Relaxed structures: P63/mmc YSF(10-10) on Pm-3m BaSnO3(100)

1 cell of YSF(10-10) on 4 of BaSnO3(100), with [1-210] along [010]; the film is strained by +2.4% and −1.3% in the plane and −0.5% along its normal. The learned potential PET-MAD placed the film on the substrate, for up to three pairs of terminations. DFT then relaxed up to 6 Å on each side of the interface, with the rest of the substrate held and the rest of the film rigid, and the same atoms of each slab alone.

The interface (20 Ba, 24 F, 60 O, 24 S, 20 Sn and 24 Y atoms), relaxed in r2SCAN+rVV10:
172
Lattice="4.1233 0 0 0 16.4931 0 0 0 56" pbc="T T F"
O 2.059 2.06 7.208
O 2.059 6.183 7.208
O 2.059 10.307 7.208
O 2.059 14.43 7.208
Ba 0.001 -0.001 7.333
Ba 0.001 4.122 7.333
Ba 0.001 8.245 7.333
Ba 0.001 12.369 7.333
Sn 2.061 2.059 9.248
Sn 2.061 6.183 9.248
Sn 2.061 10.306 9.248
Sn 2.061 14.429 9.248
O 0 2.06 9.269
O 2.062 4.122 9.269
O 0 6.183 9.269
O 2.062 8.245 9.269
O 0 10.306 9.269
O 2.062 12.368 9.269
O 0 14.43 9.269
O 2.062 16.491 9.269
O 2.061 2.062 11.318
Ba 4.121 4.12 11.347
O 2.061 6.185 11.318
Ba 4.121 8.244 11.347
O 2.061 10.309 11.318
Ba 4.121 12.367 11.347
O 2.061 14.432 11.318
Ba 4.121 16.49 11.347
O 2.062 0 13.382
O 0 2.062 13.382
Sn 2.062 2.062 13.382
O 2.062 4.123 13.382
O 0 6.185 13.382
Sn 2.062 6.185 13.382
O 2.062 8.246 13.382
O 0 10.308 13.382
Sn 2.062 10.308 13.382
O 2.062 12.37 13.382
O 0 14.431 13.382
Sn 2.062 14.431 13.382
Ba 0 0 15.443
O 2.062 2.062 15.443
Ba 0 4.123 15.443
O 2.062 6.185 15.443
Ba 0 8.246 15.443
O 2.062 10.308 15.443
Ba 0 12.37 15.443
O 2.062 14.431 15.443
O 2.062 0 17.505
O 0 2.062 17.505
Sn 2.062 2.062 17.505
O 2.062 4.123 17.505
O 0 6.185 17.505
Sn 2.062 6.185 17.505
O 2.062 8.246 17.505
O 0 10.308 17.505
Sn 2.062 10.308 17.505
O 2.062 12.37 17.505
O 0 14.431 17.505
Sn 2.062 14.431 17.505
Ba 0 0 19.566
O 2.062 2.062 19.566
Ba 0 4.123 19.566
O 2.062 6.185 19.566
Ba 0 8.246 19.566
O 2.062 10.308 19.566
Ba 0 12.37 19.566
O 2.062 14.431 19.566
O 2.063 0.003 21.608
O 0.003 2.072 21.637
Sn 2.064 2.053 21.638
O 0.001 6.182 21.625
Sn 2.063 6.189 21.609
O 2.062 8.243 21.564
O 0 10.307 21.617
Sn 2.062 10.299 21.604
Sn 2.061 14.443 21.629
O 4.122 14.424 21.627
O 2.063 4.12 21.661
O 2.061 12.373 21.654
O 2.062 10.18 23.646
O 2.071 1.951 23.723
Ba 0.004 4.124 23.695
O 2.064 6.298 23.661
Ba 0.002 8.248 23.69
Ba 4.121 12.357 23.67
O 2.056 14.554 23.701
Ba 4.122 0.01 23.766
O 2.063 12.283 25.449
O 2.062 4.208 25.5
O 0.016 2.077 25.631
O 4.116 14.438 25.637
Sn 2.066 6.221 25.674
Sn 2.061 10.274 25.661
Sn 2.051 14.311 25.718
Sn 2.071 2.174 25.762
O 2.064 8.246 25.777
O 0 10.328 25.77
O 0.004 6.139 25.863
O 2.124 16.484 26.206
S 1.999 13.693 28.209
S 2.208 2.791 28.298
Y 2.38 16.431 28.376
F 0.289 0.587 28.483
Y 0.13 3.966 29.48
F 0.082 8.073 29.639
Y 4.081 12.862 29.691
F 3.924 15.132 29.919
S 2.072 11.036 30.465
F 2.016 0.164 30.614
S 2.175 5.459 30.599
Y 2.127 8.244 30.724
S 0.071 2.564 31.761
Y 0.059 16.288 31.842
F 0.062 8.548 31.956
S 0.083 13.6 32.254
Y 2.136 3.947 32.943
F 2.124 7.76 32.925
Y 2.132 12.068 33.007
F 2.128 16.259 32.952
S 0.069 5.282 34.127
Y 0.07 8.001 34.143
S 0.07 10.719 34.126
F 0.07 16.247 34.133
S 2.133 2.472 35.319
F 2.131 8.003 35.307
S 2.129 13.529 35.32
Y 2.132 16.247 35.295
Y 0.069 3.877 36.459
F 0.069 7.998 36.451
Y 0.07 12.124 36.458
F 0.07 16.247 36.461
S 2.131 5.282 37.598
Y 2.131 8.001 37.614
S 2.132 10.719 37.597
F 2.131 16.247 37.604
S 0.072 2.472 38.79
F 0.069 8.003 38.779
S 0.068 13.529 38.791
Y 0.07 16.247 38.767
Y 2.131 3.877 39.93
F 2.131 7.998 39.922
Y 2.131 12.124 39.929
F 2.131 16.247 39.932
S 0.069 5.282 41.069
Y 0.07 8.001 41.086
S 0.07 10.719 41.069
F 0.07 16.247 41.075
F 2.131 8.003 42.25
Y 2.132 16.247 42.238
S 2.133 2.472 42.261
S 2.129 13.529 42.262
Y 0.072 3.808 43.423
Y 0.07 12.214 43.446
F 0.071 7.971 43.462
F 0.074 15.965 43.453
S 2.133 5.34 44.242
F 2.135 0.262 44.438
Y 2.133 8.006 44.518
S 2.132 10.742 44.526
Y 0.073 16.444 45.651
F 0.072 8.361 45.824
S 0.068 13.628 45.825
S 0.073 2.736 45.928
F 2.135 7.06 46.603
Y 2.131 4.611 46.819
F 2.125 16.297 46.776
Y 2.132 12.006 46.864
Y 0.066 8.017 47.98
S 0.072 10.824 48.06
S 0.07 5.349 48.327
F 2.129 8.255 48.815

The strained slab of P63/mmc YSF(10-10) alone (24 F, 24 S and 24 Y atoms), relaxed in r2SCAN+rVV10:
72
Lattice="4.1233 0 0 0 16.4931 0 0 0 34.56" pbc="T T F"
F 0.225 16.489 6.675
S 2.018 13.606 7.133
S 2.211 2.562 7.418
Y 2.303 16.273 7.469
Y 0.132 3.766 8.594
Y 4.089 12.864 8.638
F 0.09 8.033 8.703
F 3.916 15.294 8.89
S 2.093 10.982 9.541
F 1.905 0.122 9.592
S 2.175 5.38 9.648
Y 2.114 8.199 9.81
S 0.066 2.492 10.928
F 0.066 8.499 11.028
Y 0.073 16.253 10.953
S 0.079 13.587 11.224
Y 2.134 3.961 12.016
F 2.127 7.728 12.008
Y 2.132 12.047 12.034
F 2.131 16.233 11.98
S 0.069 5.275 13.201
Y 0.07 7.994 13.218
S 0.07 10.712 13.201
F 0.07 16.24 13.207
S 2.133 2.465 14.393
F 2.131 7.996 14.382
S 2.129 13.522 14.395
Y 2.132 16.24 14.37
Y 0.069 3.87 15.533
F 0.069 7.992 15.525
Y 0.07 12.117 15.533
F 0.07 16.24 15.535
S 2.131 5.275 16.672
Y 2.131 7.994 16.689
S 2.132 10.712 16.672
F 2.131 16.24 16.678
Y 0.07 16.24 17.841
S 0.072 2.465 17.864
F 0.069 7.996 17.853
S 0.068 13.522 17.866
Y 2.131 3.87 19.005
F 2.131 7.992 18.996
Y 2.131 12.117 19.004
F 2.131 16.24 19.006
S 0.069 5.275 20.144
S 0.07 10.712 20.143
F 0.07 16.24 20.149
Y 0.07 7.994 20.16
S 2.133 2.465 21.336
F 2.131 7.996 21.325
S 2.129 13.522 21.337
Y 2.132 16.24 21.312
Y 0.072 3.801 22.498
F 0.071 7.964 22.537
Y 0.07 12.207 22.521
F 0.074 15.958 22.528
S 2.133 5.333 23.317
F 2.135 0.255 23.513
Y 2.133 7.999 23.592
S 2.132 10.736 23.6
Y 0.073 16.438 24.726
F 0.072 8.354 24.898
S 0.068 13.621 24.9
S 0.073 2.729 25.003
F 2.135 7.053 25.678
Y 2.131 4.604 25.894
Y 2.132 11.999 25.938
F 2.125 16.29 25.851
Y 0.066 8.01 27.055
S 0.072 10.817 27.135
S 0.07 5.343 27.402
F 2.129 8.248 27.89

The interface (20 Ba, 24 F, 60 O, 24 S, 20 Sn and 24 Y atoms), relaxed in r2SCAN+rVV10:
172
Lattice="4.1233 0 0 0 16.4931 0 0 0 56" pbc="T T F"
Sn 2.06 2.06 7.19
O 4.122 2.059 7.171
O 2.064 4.122 7.171
Sn 2.06 6.184 7.19
O 4.122 6.182 7.171
O 2.064 8.245 7.171
Sn 2.06 10.307 7.19
O 4.122 10.305 7.171
O 2.064 12.368 7.171
Sn 2.06 14.43 7.19
O 4.122 14.429 7.171
O 2.064 16.491 7.171
O 2.062 2.061 9.216
Ba 4.122 4.12 9.163
O 2.062 6.184 9.216
Ba 4.122 8.243 9.163
O 2.062 10.307 9.216
Ba 4.122 12.366 9.163
O 2.062 14.43 9.216
Ba 4.122 16.49 9.163
O 0.001 2.061 11.272
Sn 2.062 2.06 11.278
O 2.064 4.122 11.273
O 0.001 6.184 11.272
Sn 2.062 6.183 11.278
O 2.064 8.245 11.273
O 0.001 10.308 11.272
Sn 2.062 10.306 11.278
O 2.064 12.368 11.273
O 0.001 14.431 11.272
Sn 2.062 14.43 11.278
O 2.064 16.491 11.273
Ba 0 0 13.333
O 2.062 2.062 13.333
Ba 0 4.123 13.333
O 2.062 6.185 13.333
Ba 0 8.246 13.333
O 2.062 10.308 13.333
Ba 0 12.37 13.333
O 2.062 14.431 13.333
O 2.062 0 15.394
O 0 2.062 15.394
Sn 2.062 2.062 15.394
O 2.062 4.123 15.394
O 0 6.185 15.394
Sn 2.062 6.185 15.394
O 2.062 8.246 15.394
O 0 10.308 15.394
Sn 2.062 10.308 15.394
O 2.062 12.37 15.394
O 0 14.431 15.394
Sn 2.062 14.431 15.394
Ba 0 0 17.456
O 2.062 2.062 17.456
Ba 0 4.123 17.456
O 2.062 6.185 17.456
Ba 0 8.246 17.456
O 2.062 10.308 17.456
Ba 0 12.37 17.456
O 2.062 14.431 17.456
O 2.062 0 19.518
O 0 2.062 19.518
Sn 2.062 2.062 19.518
O 2.062 4.123 19.518
O 0 6.185 19.518
Sn 2.062 6.185 19.518
O 2.062 8.246 19.518
O 0 10.308 19.518
Sn 2.062 10.308 19.518
O 2.062 12.37 19.518
O 0 14.431 19.518
Sn 2.062 14.431 19.518
Ba 0 12.382 21.537
O 2.063 14.438 21.547
Ba 0 16.489 21.542
O 2.061 2.123 21.571
Ba 4.121 4.142 21.591
O 2.059 6.175 21.633
Ba 4.122 8.223 21.578
O 2.064 10.254 21.559
O 2.06 12.39 23.516
O 2.061 16.475 23.533
Sn 2.061 2.038 23.625
O 4.123 2.059 23.582
O 0.002 10.304 23.562
Sn 2.061 10.341 23.599
O 0.002 14.432 23.597
Sn 2.063 14.429 23.612
O 2.044 8.228 23.705
O 2.055 4.145 23.759
Sn 2.053 6.184 23.772
O 4.115 6.185 23.809
Ba 0.001 16.428 25.54
O 2.066 1.923 25.626
Ba 4.085 8.436 25.581
O 2.085 10.453 25.592
Ba 0.007 12.406 25.568
O 2.066 14.428 25.64
Ba 4.115 3.927 25.674
O 2.062 6.236 25.96
F 4.12 5.686 27.85
Y 2.062 6.224 28.149
S 1.725 8.956 28.208
S 1.999 3.345 28.43
F 4.083 14.434 29.538
Y 4.038 2.224 29.661
Y 3.804 9.623 29.735
F 3.618 7.319 29.837
F 1.6 5.892 30.444
S 1.831 11.528 30.535
S 1.962 0.593 30.654
Y 1.824 14.296 30.762
Y 3.974 6.252 31.817
S 3.955 3.517 31.947
F 3.93 14.09 31.916
S 3.959 8.9 32.274
F 1.892 6.255 32.885
Y 1.899 2.064 33.005
Y 1.887 10.45 33.027
F 1.868 14.694 32.974
S 3.953 0.732 34.151
F 3.953 6.26 34.157
S 3.953 11.788 34.151
Y 3.953 14.506 34.168
S 1.889 3.541 35.345
Y 1.892 6.259 35.32
S 1.893 8.978 35.343
F 1.891 14.508 35.332
Y 3.953 2.136 36.483
F 3.953 6.259 36.485
Y 3.953 10.383 36.483
F 3.953 14.504 36.475
S 1.892 0.732 37.622
F 1.891 6.26 37.628
S 1.891 11.788 37.622
Y 1.891 14.506 37.639
S 3.951 3.541 38.816
Y 3.953 6.259 38.791
S 3.955 8.978 38.814
F 3.953 14.508 38.803
F 1.891 14.504 39.946
Y 1.891 2.136 39.954
F 1.891 6.259 39.956
Y 1.891 10.383 39.954
S 3.953 0.732 41.093
F 3.953 6.26 41.099
S 3.953 11.788 41.093
Y 3.953 14.506 41.11
S 1.889 3.541 42.287
Y 1.892 6.259 42.262
S 1.893 8.978 42.285
F 1.891 14.508 42.274
Y 3.955 10.314 43.448
Y 3.953 2.226 43.47
F 3.957 5.977 43.478
F 3.954 14.476 43.486
S 1.893 11.846 44.267
F 1.895 6.768 44.463
Y 1.893 14.512 44.542
S 1.892 0.755 44.55
Y 3.957 6.457 45.676
S 3.951 3.64 45.85
F 3.955 14.867 45.848
S 3.956 9.241 45.952
F 1.895 13.565 46.628
F 1.885 6.309 46.801
Y 1.891 11.117 46.843
Y 1.893 2.019 46.888
Y 3.949 14.522 48.005
S 3.956 0.836 48.084
S 3.953 11.855 48.352
F 1.889 14.761 48.84
